Relaxed structures: R-3c AlF3(01-12) on I-42d SiO2(001)

1 cell of AlF3(01-12) on 1 of SiO2(001), with [2-1-10] along [100]; the film is strained by +1.9% and −2.2% in the plane and +0.3% along its normal. The learned potential PET-MAD placed the film on the substrate, for up to three pairs of terminations. DFT then relaxed up to 6 Å on each side of the interface, with the rest of the substrate held and the rest of the film rigid, and the same atoms of each slab alone.

The strained slab of R-3c AlF3(01-12) alone (12 Al and 36 F atoms), relaxed in r2SCAN+rVV10:
48
Lattice="4.8856 0 0 0 4.8856 0 0 0 34.56" pbc="T T F"
F 4.089 1.159 6.819
F 2.102 2.066 8.231
F 2.543 4.471 8.191
Al 3.621 1.049 8.411
Al 1.212 3.473 8.754
F 0.187 0.001 8.852
F 4.62 2.523 8.896
F 3.213 0.946 10.268
F 1.719 3.402 10.407
F 0.244 1.831 11.729
F 4.624 4.27 11.733
Al 3.646 0.856 12.03
Al 1.206 3.296 12.115
F 2.685 2.319 12.417
F 2.176 4.772 12.419
F 4.103 0.764 13.811
F 0.72 3.183 13.812
F 2.164 1.629 15.217
F 2.669 4.072 15.203
Al 3.638 0.655 15.547
Al 1.193 3.099 15.545
F 4.599 2.129 15.89
F 0.232 4.574 15.88
F 3.163 0.547 17.279
F 1.661 3.014 17.278
F 0.226 1.436 18.67
F 4.607 3.879 18.684
Al 3.635 0.463 19.012
Al 1.195 2.904 19.014
F 2.675 1.938 19.346
F 2.156 4.379 19.357
F 4.103 0.377 20.744
F 0.72 2.797 20.746
F 2.669 3.686 22.137
F 2.164 1.243 22.151
Al 3.644 0.271 22.444
Al 1.202 2.709 22.527
F 4.604 1.736 22.835
F 0.227 4.185 22.822
F 3.132 0.161 24.152
F 1.636 2.63 24.295
F 0.237 1.047 25.662
F 4.669 3.571 25.737
Al 3.642 0.1 25.805
Al 1.236 2.52 26.165
F 2.759 1.509 26.337
F 2.311 3.988 26.385
F 0.763 2.389 27.76
